Relaxed structures: I41md NbP(001) on Cmc21 Si2N2O(110)

9 cells of NbP(001) on 4 of Si2N2O(110), with [100] along [001]; the film is strained by +4.3% and −3.0% in the plane and −0.4% along its normal. The learned potential PET-MAD placed the film on the substrate, for up to three pairs of terminations. DFT then relaxed up to 6 Å on each side of the interface, with the rest of the substrate held and the rest of the film rigid, and the same atoms of each slab alone.

The interface (64 N, 45 Nb, 32 O, 45 P and 64 Si atoms), relaxed in r2SCAN+rVV10:
250
Lattice="9.6977 0 0 0 10.4348 0 0 0 44.8" pbc="T T F"
N 0.728 2.259 6.795
N 5.576 2.259 6.795
N 0.728 7.476 6.795
N 5.576 7.476 6.795
Si 2.231 2.621 7.211
Si 7.08 2.621 7.211
Si 2.231 7.838 7.211
Si 7.08 7.838 7.211
O 2.815 4.103 7.322
O 7.663 4.103 7.322
O 2.815 9.321 7.322
O 7.663 9.321 7.322
N 3.181 1.462 7.953
N 8.029 1.462 7.953
N 3.181 6.679 7.953
N 8.029 6.679 7.953
Si 0.028 1.683 8.195
Si 4.876 1.683 8.195
Si 0.028 6.901 8.195
Si 4.876 6.901 8.195
Si 2.426 0.007 8.474
Si 7.275 0.007 8.474
Si 2.426 5.224 8.474
Si 7.275 5.224 8.474
N 0.745 0.19 8.763
N 5.594 0.19 8.763
N 0.745 5.407 8.763
N 5.594 5.407 8.763
O 0.22 2.77 9.429
O 5.069 2.77 9.429
O 0.22 7.987 9.429
O 5.069 7.987 9.429
Si 4.846 4.314 9.88
Si 9.695 4.314 9.88
N 3.168 4.71 9.939
N 8.017 4.71 9.939
Si 4.846 9.531 9.88
Si 9.695 9.531 9.88
N 3.168 9.927 9.939
N 8.017 9.927 9.939
N 0.747 4.506 11.419
N 5.596 4.506 11.419
N 0.747 9.723 11.419
N 5.596 9.723 11.419
Si 2.42 4.879 11.482
Si 7.269 4.879 11.482
Si 2.42 10.097 11.482
Si 7.269 10.097 11.482
O 2.679 1.174 12.013
O 7.528 1.174 12.013
O 2.679 6.391 12.013
O 7.528 6.391 12.013
N 3.174 3.775 12.573
N 8.023 3.775 12.573
N 3.174 8.992 12.573
N 8.023 8.992 12.573
Si 4.848 4.005 12.889
Si 9.697 4.005 12.889
Si 4.848 9.223 12.889
Si 9.697 9.223 12.889
Si 2.423 2.328 13.127
Si 7.272 2.328 13.127
Si 2.423 7.545 13.127
Si 7.272 7.545 13.127
N 0.749 2.558 13.443
N 5.598 2.558 13.443
N 0.749 7.776 13.443
N 5.598 7.776 13.443
O 0.255 5.16 14.004
O 5.104 5.16 14.004
O 0.255 10.377 14.004
O 5.104 10.377 14.004
Si 4.848 1.455 14.539
Si 9.697 1.455 14.539
Si 4.848 6.672 14.539
Si 9.697 6.672 14.539
N 3.174 1.84 14.604
N 8.023 1.84 14.604
N 3.174 7.058 14.604
N 8.023 7.058 14.604
N 0.749 1.605 16.081
N 5.598 1.605 16.081
Si 2.423 1.991 16.146
Si 7.272 1.991 16.146
N 0.749 6.823 16.081
N 5.598 6.823 16.081
Si 2.423 7.208 16.146
Si 7.272 7.208 16.146
O 2.679 3.503 16.681
O 7.528 3.503 16.681
O 2.679 8.721 16.681
O 7.528 8.721 16.681
N 3.174 0.887 17.242
N 8.023 0.887 17.242
N 3.174 6.105 17.242
N 8.023 6.105 17.242
Si 4.848 1.118 17.558
Si 9.697 1.118 17.558
Si 4.848 6.335 17.558
Si 9.697 6.335 17.558
Si 2.423 4.658 17.796
Si 7.272 4.658 17.796
Si 2.423 9.875 17.796
Si 7.272 9.875 17.796
N 0.749 4.888 18.112
N 5.598 4.888 18.112
N 0.749 10.106 18.112
N 5.598 10.106 18.112
O 0.255 2.272 18.672
O 5.104 2.272 18.672
O 0.255 7.489 18.672
O 5.104 7.489 18.672
Si 4.848 3.775 19.202
Si 9.693 3.784 19.2
N 3.171 4.117 19.244
Si 4.851 9.002 19.22
Si 9.685 9.01 19.189
N 8.017 4.157 19.283
N 3.176 9.379 19.264
N 8.013 9.433 19.296
N 0.752 3.942 20.742
N 0.754 9.175 20.705
N 5.589 3.884 20.756
Si 2.443 4.292 20.784
Si 7.262 4.255 20.835
N 5.572 9.175 20.785
Si 2.433 9.527 20.805
Si 7.253 9.533 20.859
O 2.784 5.816 21.207
O 2.767 0.583 21.36
O 7.452 5.754 21.4
O 7.529 0.524 21.596
N 7.989 8.329 21.834
N 3.186 3.203 21.902
N 8.015 3.152 21.941
N 3.164 8.419 21.907
Si 9.664 8.543 22.09
Si 0 3.364 22.177
Si 4.863 3.394 22.232
Si 2.447 6.922 22.348
Si 4.827 8.661 22.277
Si 2.441 1.75 22.442
Si 7.232 6.93 22.504
N 0.747 7.077 22.482
N 0.761 1.91 22.637
Si 7.325 1.728 22.688
N 5.553 7.194 22.84
N 5.613 1.988 22.902
O 0.16 9.668 23.247
O 0.284 4.448 23.389
O 5.117 4.497 23.425
O 5.011 9.823 23.436
Si 0.1 6.065 23.707
Si 0.183 0.785 23.812
N 3.037 6.372 23.847
Si 4.744 6.037 23.95
N 8.144 6.521 23.893
Si 4.702 0.962 24.007
N 3.018 1.389 24.013
N 8.272 1.422 24.137
Nb 2.114 0.031 25.697
Nb 2.058 6.636 25.71
Nb 2.213 3.123 25.794
Nb 8.527 3.124 25.792
Nb 5.352 3.241 25.863
Nb 8.632 6.665 25.877
Nb 8.531 10.356 25.878
Nb 5.333 10.182 26.076
Nb 5.338 6.853 26.225
P 0.534 8.528 26.638
P 3.546 8.528 26.633
P 0.527 4.848 26.696
P 6.966 4.946 26.719
P 3.701 4.959 26.717
P 7.103 8.514 26.677
P 6.892 1.535 26.835
P 0.516 1.588 26.777
P 3.781 1.53 26.858
Nb 0.49 3.24 28.62
Nb 3.718 3.265 28.637
Nb 6.949 3.263 28.64
Nb 0.487 6.721 28.602
Nb 3.677 6.706 28.612
Nb 6.983 6.685 28.639
Nb 0.482 10.225 28.584
Nb 3.705 10.195 28.632
Nb 6.958 10.207 28.654
P 2.102 1.504 29.576
P 5.33 1.508 29.593
P 8.563 1.504 29.579
P 2.089 4.99 29.57
P 5.328 5.003 29.578
P 8.582 4.988 29.572
P 5.331 8.433 29.558
P 2.084 8.46 29.558
P 8.583 8.46 29.561
Nb 0.483 1.505 31.501
Nb 3.716 1.505 31.501
Nb 6.948 1.505 31.501
Nb 0.483 4.984 31.501
Nb 3.716 4.984 31.501
Nb 6.948 4.984 31.501
Nb 0.483 8.462 31.501
Nb 3.716 8.462 31.501
Nb 6.948 8.462 31.501
P 2.102 3.245 32.427
P 5.334 3.245 32.427
P 8.567 3.245 32.427
P 2.102 6.724 32.427
P 5.334 6.724 32.427
P 8.567 6.724 32.427
P 2.102 10.202 32.427
P 5.334 10.202 32.427
P 8.567 10.202 32.427
Nb 2.107 1.506 34.288
Nb 5.34 1.506 34.288
Nb 8.572 1.506 34.288
Nb 2.107 4.984 34.288
Nb 5.34 4.984 34.288
Nb 8.572 4.984 34.288
Nb 2.107 8.462 34.288
Nb 5.34 8.462 34.288
Nb 8.572 8.462 34.288
P 0.49 3.244 35.261
P 3.723 3.244 35.261
P 6.955 3.244 35.261
P 0.49 6.722 35.261
P 3.723 6.722 35.261
P 6.955 6.722 35.261
P 0.49 10.2 35.261
P 3.723 10.2 35.261
P 6.955 10.2 35.261
Nb 2.11 3.239 37.215
Nb 5.343 3.239 37.215
Nb 8.575 3.239 37.215
Nb 2.11 6.718 37.215
Nb 5.343 6.718 37.215
Nb 8.575 6.718 37.215
Nb 2.11 10.196 37.215
Nb 5.343 10.196 37.215
Nb 8.575 10.196 37.215
P 0.492 1.5 38.076
P 3.725 1.5 38.076
P 6.957 1.5 38.076
P 0.492 4.978 38.076
P 3.725 4.978 38.076
P 6.957 4.978 38.076
P 0.492 8.456 38.076
P 3.725 8.456 38.076
P 6.957 8.456 38.076

The strained slab of I41md NbP(001) alone (45 Nb and 45 P atoms), relaxed in r2SCAN+rVV10:
90
Lattice="9.6977 0 0 0 10.4348 0 0 0 25.6" pbc="T T F"
Nb 2.08 3.221 6.696
Nb 5.313 3.221 6.696
Nb 8.545 3.221 6.696
Nb 2.08 6.699 6.696
Nb 5.313 6.699 6.696
Nb 8.545 6.699 6.696
Nb 2.08 10.178 6.696
Nb 5.313 10.178 6.696
Nb 8.545 10.178 6.696
P 0.464 1.482 7.483
P 3.696 1.482 7.483
P 6.929 1.482 7.483
P 0.464 4.96 7.483
P 3.696 4.96 7.483
P 6.929 4.96 7.483
P 0.464 8.438 7.483
P 3.696 8.438 7.483
P 6.929 8.438 7.483
Nb 0.464 3.221 9.379
Nb 3.697 3.221 9.379
Nb 6.93 3.221 9.379
Nb 0.464 6.7 9.379
Nb 3.697 6.7 9.379
Nb 6.93 6.7 9.379
Nb 0.464 10.178 9.379
Nb 3.697 10.178 9.379
Nb 6.93 10.178 9.379
P 2.081 1.482 10.323
P 5.313 1.482 10.323
P 8.546 1.482 10.323
P 2.081 4.961 10.323
P 5.313 4.961 10.323
P 8.546 4.961 10.323
P 2.081 8.439 10.323
P 5.313 8.439 10.323
P 8.546 8.439 10.323
Nb 0.464 1.482 12.244
Nb 3.697 1.482 12.244
Nb 6.929 1.482 12.244
Nb 0.464 4.961 12.244
Nb 3.697 4.961 12.244
Nb 6.929 4.961 12.244
Nb 0.464 8.439 12.244
Nb 3.697 8.439 12.244
Nb 6.929 8.439 12.244
P 2.083 3.222 13.17
P 5.315 3.222 13.17
P 8.548 3.222 13.17
P 2.083 6.701 13.17
P 5.315 6.701 13.17
P 8.548 6.701 13.17
P 2.083 10.179 13.17
P 5.315 10.179 13.17
P 8.548 10.179 13.17
Nb 2.088 1.483 15.031
Nb 5.32 1.483 15.031
Nb 8.553 1.483 15.031
Nb 2.088 4.961 15.031
Nb 5.32 4.961 15.031
Nb 8.553 4.961 15.031
Nb 2.088 8.44 15.031
Nb 5.32 8.44 15.031
Nb 8.553 8.44 15.031
P 0.471 3.221 16.004
P 3.704 3.221 16.004
P 6.936 3.221 16.004
P 0.471 6.699 16.004
P 3.704 6.699 16.004
P 6.936 6.699 16.004
P 0.471 10.177 16.004
P 3.704 10.177 16.004
P 6.936 10.177 16.004
Nb 2.091 3.216 17.958
Nb 5.324 3.216 17.958
Nb 8.556 3.216 17.958
Nb 2.091 6.695 17.958
Nb 5.324 6.695 17.958
Nb 8.556 6.695 17.958
Nb 2.091 10.173 17.958
Nb 5.324 10.173 17.958
Nb 8.556 10.173 17.958
P 0.473 1.477 18.819
P 3.706 1.477 18.819
P 6.938 1.477 18.819
P 0.473 4.955 18.819
P 3.706 4.955 18.819
P 6.938 4.955 18.819
P 0.473 8.433 18.819
P 3.706 8.433 18.819
P 6.938 8.433 18.819
